Relaxed surfaces of Zr4FeN2 (Cmcm)

Miller indices refer to the conventional cell with roughly a = 3.3 Å, b = 11.1 Å, c = 11.7 Å. A slab's termination, or an adsorbate's site, needn't be the most stable one. Unless it was free, the lattice is the bulk crystal's, which may come from another functional.

A (025) slab (20 Fe, 40 N and 80 Zr atoms, net moment 3.9 μB), relaxed in r2SCAN with the first 56 atoms held:
140
Lattice="3.2999 0 0 0 59.8782 0 0 0 26.8498" pbc="T T F"
Zr 1.65 1.821 11.668
Zr 0 31.76 11.668
N 1.65 11.338 11.789
N 0 41.277 11.789
Zr 0 24.856 11.913
N 1.65 26.474 11.86
Zr 0 28.095 11.874
Zr 1.65 54.795 11.913
N 0 56.413 11.86
Zr 1.65 58.034 11.874
N 0 8.436 12.036
Zr 0 21.617 11.952
N 1.65 23.239 11.966
N 1.65 38.375 12.036
Zr 1.65 51.556 11.952
N 0 53.178 11.966
Zr 0 17.952 12.158
Zr 1.65 47.891 12.158
Zr 1.65 15.279 12.782
Zr 0 45.218 12.782
Fe 1.65 19.748 12.916
Fe 0 49.687 12.916
Zr 0 12.428 12.985
Zr 1.65 42.367 12.985
Fe 1.65 5.108 13.055
Fe 0 35.047 13.055
Zr 1.65 9.577 13.188
Zr 0 39.516 13.188
Zr 0 6.904 13.812
Zr 1.65 36.843 13.812
N 0 16.42 13.934
N 1.65 46.36 13.934
N 1.65 1.618 14.004
Zr 0 3.239 14.018
N 0 31.557 14.004
Zr 1.65 33.178 14.018
Zr 0 0 14.058
Zr 1.65 26.7 14.097
N 0 28.322 14.111
Zr 1.65 29.939 14.058
Zr 0 56.639 14.097
N 1.65 58.261 14.111
N 1.65 13.519 14.181
N 0 43.458 14.181
Zr 1.65 23.035 14.303
Zr 0 52.974 14.303
Zr 0 20.362 14.927
Zr 1.65 50.301 14.927
Zr 1.65 17.511 15.13
Fe 0 24.831 15.06
Zr 0 47.45 15.13
Fe 1.65 54.77 15.06
Fe 0 10.191 15.199
Fe 1.65 40.13 15.199
Zr 0 14.66 15.333
Zr 1.65 44.599 15.333
N 1.65 16.285 7.561
Zr 0 17.721 7.597
Zr 0 11.538 7.653
N 1.65 13.059 7.663
N 1.65 1.237 7.913
Zr 0 7.902 7.949
Zr 0 14.649 7.856
N 0 31.197 7.921
Zr 1.65 5.183 8.503
Fe 0 24.836 8.499
Fe 1.65 54.753 8.526
Zr 0 35.158 8.627
Zr 0 2.193 8.717
Fe 1.65 9.601 8.689
Zr 1.65 32.15 8.713
Zr 0 29.399 8.845
Zr 1.65 59.325 8.838
N 0 6.269 9.557
Zr 1.65 26.568 9.641
N 1.65 36.191 9.632
Zr 0 56.505 9.644
N 0 21.372 9.724
Zr 1.65 22.954 9.711
N 1.65 51.284 9.725
Zr 0 52.857 9.714
Zr 1.65 16.548 9.85
N 0 18.17 9.768
Zr 0 46.549 9.804
N 1.65 48.097 9.8
N 1.65 3.448 9.907
Zr 1.65 19.783 9.867
N 0 33.427 9.889
Zr 1.65 12.834 10.033
Zr 0 49.685 9.968
Zr 0 42.895 10.135
Zr 0 10.198 10.619
Fe 0 14.671 10.741
Fe 1.65 29.924 10.748
Zr 1.65 40.196 10.683
Zr 1.65 7.36 10.818
Fe 1.65 44.624 10.829
Fe 0 59.862 10.751
Zr 0 37.221 10.927
Zr 0 4.538 11.019
Zr 1.65 34.445 11.096
Zr 1.65 11.966 15.882
Zr 0 41.96 15.919
Zr 1.65 5.115 16.004
N 1.65 21.436 16.04
Zr 0 38.27 16.109
N 0 51.358 16.057
N 0 3.513 16.24
N 0 6.696 16.166
Zr 1.65 8.261 16.171
Zr 0 31.76 16.238
N 1.65 33.419 16.243
Zr 0 35.033 16.219
N 1.65 36.653 16.19
Zr 1.65 1.933 16.252
N 0 18.62 16.347
Zr 0 28.24 16.347
Zr 1.65 58.18 16.323
N 1.65 48.539 16.382
Zr 1.65 25.405 17.045
Zr 0 55.34 17.026
Zr 0 22.651 17.251
Fe 0 45.196 17.276
Zr 1.65 52.59 17.253
Fe 1.65 15.094 17.397
Zr 0 49.611 17.448
Fe 0 0.051 17.461
Zr 1.65 19.682 17.456
Fe 1.65 30.064 17.518
Zr 0 17.031 17.952
N 1.65 23.646 18.011
Zr 1.65 46.901 18.002
N 0 53.585 18.007
Zr 1.65 40.148 18.104
N 0 38.544 18.35
N 0 41.731 18.285
Zr 1.65 43.272 18.298
Zr 1.65 33.165 18.441
Zr 1.65 36.99 18.388
Fe 0 34.986 19.319

A (112) slab (16 Fe, 32 N and 64 Zr atoms), relaxed in r2SCAN:
112
Lattice="11.5165 0 0 1.8911 13.2456 0 0 0 26.0659" pbc="T T F"
Fe 3.003 5.792 7.659
Fe 8.761 5.792 7.659
Zr 4.768 7.655 7.685
Zr 10.526 7.655 7.685
N 2.828 1.413 7.873
N 8.586 1.412 7.872
N 3.675 9.245 8.39
N 9.433 9.245 8.39
Zr 3.812 3.05 8.641
Zr 9.57 3.051 8.641
Zr 6.472 5.119 8.739
Zr 12.23 5.119 8.739
Zr 1.07 1.524 8.98
Zr 6.828 1.524 8.98
Zr 5.679 13.199 8.964
Zr 11.437 13.199 8.964
Zr 1.944 8.17 9.064
Zr 7.702 8.17 9.064
Zr 3.123 11.231 9.052
Zr 8.881 11.231 9.052
N 5.719 7.064 9.554
N 11.477 7.064 9.554
Fe 6.548 10.824 9.88
Fe 12.307 10.824 9.88
N 4.774 1.536 10.103
N 10.533 1.536 10.103
Zr 3.841 5.9 10.279
Zr 9.599 5.9 10.279
N 3.834 13.188 10.25
N 9.593 13.188 10.25
Fe 2.109 3.821 10.393
Fe 7.867 3.821 10.393
Zr 4.757 8.895 10.389
Zr 10.515 8.895 10.389
N 2.831 7.794 11.037
N 8.589 7.794 11.037
Zr 5.509 3.438 11.347
Zr 11.267 3.438 11.347
Zr 2.954 1.532 11.535
Zr 8.713 1.532 11.535
Zr 1.922 13.224 11.63
Zr 7.681 13.224 11.63
Zr 6.68 6.639 11.689
Zr 12.439 6.639 11.689
Zr 4.75 11.693 11.786
Zr 10.508 11.693 11.786
Zr 2.122 9.867 11.86
Zr 7.881 9.867 11.86
N 4.804 5.471 12.323
N 10.563 5.471 12.323
Fe 5.557 9.349 12.849
Fe 11.316 9.349 12.849
N 3.89 0.04 12.981
N 9.648 0.04 12.981
Zr 2.924 4.387 13.018
Zr 8.682 4.387 13.018
Zr 3.78 7.35 13.048
Zr 9.538 7.35 13.048
N 2.814 11.696 13.085
N 8.572 11.696 13.085
Fe 1.146 2.388 13.217
Fe 6.905 2.388 13.217
N 1.899 6.265 13.743
N 7.658 6.265 13.743
Zr 4.582 1.869 14.206
Zr 10.34 1.869 14.206
Zr 1.954 0.043 14.28
Zr 7.712 0.043 14.28
Zr 5.782 5.097 14.377
Zr 11.54 5.097 14.377
Zr 6.673 11.758 14.436
Zr 12.431 11.758 14.436
Zr 3.749 10.205 14.531
Zr 9.508 10.205 14.531
Zr 1.195 8.298 14.719
Zr 6.953 8.298 14.719
N 3.873 3.943 15.029
N 9.631 3.943 15.029
Zr 1.947 2.841 15.676
Zr 7.705 2.841 15.676
Fe 4.595 7.915 15.673
Fe 10.353 7.915 15.673
Zr 2.863 5.837 15.786
Zr 8.621 5.837 15.786
N 4.761 11.794 15.816
N 10.519 11.794 15.816
N 1.929 10.2 15.963
N 7.688 10.2 15.963
Fe 0.155 0.912 16.186
Fe 5.914 0.912 16.186
N 0.985 4.672 16.512
N 6.743 4.672 16.512
Zr 3.581 0.505 17.014
Zr 9.339 0.505 17.014
Zr 4.76 3.567 17.002
Zr 10.518 3.567 17.002
Zr 5.633 10.212 17.086
Zr 11.392 10.212 17.086
Zr 2.916 11.783 17.102
Zr 8.674 11.783 17.102
Zr 5.99 6.618 17.327
Zr 11.748 6.618 17.327
Zr 2.892 8.686 17.425
Zr 8.65 8.686 17.425
N 3.029 2.491 17.675
N 8.787 2.491 17.675
N 3.876 10.324 18.193
N 9.634 10.324 18.194
Zr 1.936 4.082 18.381
Zr 7.694 4.082 18.381
Fe 3.701 5.944 18.407
Fe 9.459 5.944 18.407

A (111) slab (16 Fe, 32 N and 64 Zr atoms, net moment 0.9 μB), relaxed in r2SCAN:
112
Lattice="11.5165 0 0 0.9455 12.0607 0 0 0 27.2039" pbc="T T F"
Zr 5.644 11.281 7.761
Zr 1.947 4.029 7.972
Zr 7.674 3.978 7.968
Zr 2.931 9.599 8.104
Zr 8.645 9.939 8.069
N 0.842 5.738 8.316
N 6.62 5.724 8.281
Fe 5.857 2.023 8.377
Fe 0.173 2.192 8.423
Zr 6.115 7.865 8.45
Zr 11.899 7.856 8.48
N 3.876 11.512 8.823
N 9.539 11.533 8.989
Zr 4.864 4.842 9.192
Zr 10.622 4.808 9.185
N 6.748 10.073 9.189
N 1.1 9.925 9.259
Fe 3.756 7.659 9.414
Fe 9.462 7.807 9.352
Zr 3.557 1.631 9.531
Zr 9.284 1.558 9.476
N 8.637 3.843 9.895
N 2.899 3.865 9.905
Zr 1.999 11.793 10.013
Zr 7.664 11.946 10.118
Zr 1.929 5.861 10.317
Zr 7.693 5.874 10.283
Zr 10.647 10.378 10.467
Zr 4.844 10.359 10.587
Zr 1.027 2.917 10.904
Zr 6.781 2.933 10.913
Zr 7.669 8.968 11.013
Zr 1.962 8.873 11.091
N 5.757 4.942 11.175
N 11.509 4.932 11.176
Fe 10.762 1.045 11.53
Zr 5.079 7.147 11.532
Zr 10.819 7.162 11.504
Fe 4.972 1.101 11.633
N 2.927 10.767 11.821
N 8.698 10.775 11.842
Zr 3.853 3.94 12.095
Zr 9.608 3.934 12.072
N 5.773 9.216 12.335
N 11.535 9.214 12.298
Zr 2.67 0.789 12.597
Zr 8.451 0.786 12.575
Fe 2.73 6.852 12.586
Fe 8.488 6.883 12.551
N 1.977 2.995 13.019
N 7.737 2.995 13.003
Zr 1.026 11.053 13.085
Zr 6.781 11.059 13.118
Zr 0.937 4.978 13.253
Zr 6.701 4.984 13.252
Zr 3.869 9.577 13.624
Zr 9.624 9.572 13.58
Zr 5.846 2.104 13.952
Zr 11.61 2.11 13.95
Zr 0.95 8.096 14.119
Zr 6.712 8.09 14.086
N 4.811 4.093 14.201
N 10.57 4.093 14.185
Fe 9.817 0.236 14.618
Zr 4.096 6.302 14.629
Zr 9.877 6.299 14.607
Fe 4.059 0.205 14.652
N 1.957 9.935 14.906
N 7.72 9.933 14.869
Zr 8.694 3.148 15.109
Zr 2.939 3.154 15.132
N 4.794 8.374 15.362
N 10.566 8.382 15.383
Fe 7.575 5.987 15.571
Fe 1.785 6.043 15.674
Zr 2.673 11.987 15.7
Zr 8.414 12.002 15.672
N 6.79 2.146 16.029
N 1.038 2.156 16.028
Zr 11.531 10.275 16.113
Zr 5.824 10.18 16.191
Zr 5.766 4.155 16.291
Zr 11.52 4.171 16.3
Zr 8.649 8.79 16.617
Zr 2.845 8.771 16.737
Zr 4.854 1.214 16.921
Zr 10.618 1.227 16.887
Zr 5.829 7.202 17.086
Zr 11.494 7.356 17.191
N 3.91 3.245 17.309
N 9.649 3.223 17.299
Zr 3.263 5.531 17.728
Zr 8.99 5.457 17.673
Fe 9.737 11.489 17.789
N 0.876 9.224 17.945
Fe 4.031 11.341 17.852
Zr 7.683 2.247 18.012
Zr 1.925 2.28 18.019
N 6.745 9.076 18.015
N 3.954 7.616 18.215
N 9.617 7.637 18.381
Zr 1.594 11.293 18.724
Fe 0.857 4.896 18.781
Fe 6.69 5.065 18.827
Zr 7.378 11.284 18.754
N 0.188 1.35 18.888
N 5.927 1.364 18.923
Zr 4.848 9.21 19.135
Zr 10.561 9.549 19.1
Zr 4.873 3.11 19.236
Zr 10.6 3.059 19.232
Zr 7.849 7.867 19.443

A (013) slab (12 Fe, 24 N and 48 Zr atoms, net moment 1 μB), relaxed in r2SCAN with the first 34 atoms held:
84
Lattice="3.2999 0 0 0 35.0876 0 0 0 27.3803" pbc="T T F"
N 1.65 33.476 11.549
Zr 0 31.857 11.634
Zr 0 14.711 11.774
Fe 0 10.241 11.914
N 1.65 21.587 12.1
Zr 0 28.212 12.064
N 0 18.705 12.524
Zr 1.65 12.081 12.56
Fe 1.65 30.051 12.71
Zr 1.65 25.581 12.85
Zr 1.65 8.435 12.99
N 0 6.816 13.075
Zr 1.65 5.204 13.227
Zr 0 22.748 13.227
N 0 3.593 13.379
Zr 1.65 1.974 13.464
Zr 1.65 19.915 13.604
Fe 1.65 15.446 13.744
N 0 26.791 13.93
Zr 1.65 33.416 13.894
Zr 0 17.285 14.39
N 1.65 23.91 14.354
Fe 0 0.167 14.54
Zr 0 30.786 14.68
Zr 0 13.64 14.82
N 1.65 12.02 14.905
Zr 0 10.409 15.057
Zr 1.65 27.953 15.057
N 1.65 8.798 15.209
Zr 0 7.178 15.294
Zr 0 25.12 15.434
Fe 0 20.65 15.574
Zr 0 3.533 15.724
N 1.65 31.996 15.76
Zr 0 27.738 7.534
N 1.65 26.296 7.596
N 1.65 23.068 7.878
Zr 0 21.552 7.957
Zr 0 24.672 7.975
Zr 0 17.919 8.492
N 1.65 11.244 8.901
Fe 1.65 19.667 9.111
Zr 1.65 15.243 9.21
N 0 31.532 9.388
Zr 1.65 33 9.364
Zr 0 12.284 9.592
N 0 28.267 9.667
Zr 1.65 29.916 9.654
Fe 1.65 4.968 9.796
Zr 1.65 26.679 9.855
Zr 1.65 9.553 9.986
N 0 16.375 10.208
Zr 1.65 22.978 10.259
N 1.65 13.588 10.709
Zr 0 6.761 10.859
Fe 0 24.845 10.869
Zr 0 20.373 10.998
Zr 0 3.186 11.147
N 1.65 1.601 11.26
Zr 1.65 17.542 11.387
Zr 0 0.014 11.475
Zr 1.65 22.465 16.15
N 0 29.123 16.176
Zr 1.65 0.865 16.527
Fe 1.65 5.426 16.525
Zr 1.65 15.633 16.687
Zr 1.65 18.781 16.662
N 0 17.223 16.754
Zr 0 33.163 16.873
N 0 14.051 17.023
Zr 1.65 12.477 17.133
Zr 1.65 30.335 17.263
Zr 1.65 8.839 17.427
Fe 1.65 25.779 17.464
N 0 2.032 17.562
Zr 0 27.782 17.957
N 1.65 34.314 18.055
Zr 0 6.073 18.409
Fe 0 10.658 18.433
Zr 1.65 3.336 18.691
Zr 0 0.366 19.079
Fe 0 30.861 19.285
N 0 4.342 19.435
Zr 1.65 32.819 19.735
